Relaxed surfaces of MoWS4 (Pnma)

Miller indices refer to the conventional cell with roughly a = 5.5 Å, b = 3.2 Å, c = 26.3 Å. A slab's termination, or an adsorbate's site, needn't be the most stable one. Unless it was free, the lattice is the bulk crystal's, which may come from another functional.

A (001) slab (4 Mo, 16 S and 4 W atoms), relaxed in r2SCAN:
24
Lattice="3.1851 0 0 0 5.5137 0 0 0 37.6616" pbc="T T F"
S 2.389 0.457 7.373
S 0.796 3.221 7.37
Mo 2.389 2.305 8.927
W 0.796 5.049 8.927
S 2.389 0.457 10.481
S 0.796 3.221 10.483
S 0.796 0.464 14.018
S 2.389 3.214 14.021
W 0.796 2.292 15.574
Mo 2.389 5.062 15.574
S 0.796 0.464 17.131
S 2.389 3.214 17.128
S 0.796 2.3 20.533
S 2.389 5.05 20.531
Mo 0.796 0.452 22.087
W 2.389 3.222 22.087
S 0.796 2.299 23.641
S 2.389 5.05 23.644
S 2.389 2.293 27.179
S 0.796 5.056 27.181
W 2.389 0.465 28.735
Mo 0.796 3.209 28.735
S 2.389 2.293 30.292
S 0.796 5.056 30.289

A (001) slab (4 Mo, 16 S and 4 W atoms), relaxed in r2SCAN:
24
Lattice="3.1851 0 0 0 5.5137 0 0 0 37.5262" pbc="T T F"
S 2.389 2.293 7.37
S 0.796 5.056 7.373
W 2.389 0.465 8.926
Mo 0.796 3.209 8.926
S 2.389 2.293 10.483
S 0.796 5.056 10.48
S 2.389 0.457 13.885
S 0.796 3.221 13.883
Mo 2.389 2.305 15.439
W 0.796 5.049 15.439
S 2.389 0.457 16.993
S 0.796 3.221 16.996
S 0.796 0.464 20.531
S 2.389 3.214 20.533
W 0.796 2.292 22.087
Mo 2.389 5.062 22.087
S 0.796 0.464 23.644
S 2.389 3.214 23.641
S 0.796 2.3 27.046
S 2.389 5.05 27.043
Mo 0.796 0.452 28.6
W 2.389 3.222 28.6
S 0.796 2.299 30.154
S 2.389 5.05 30.156
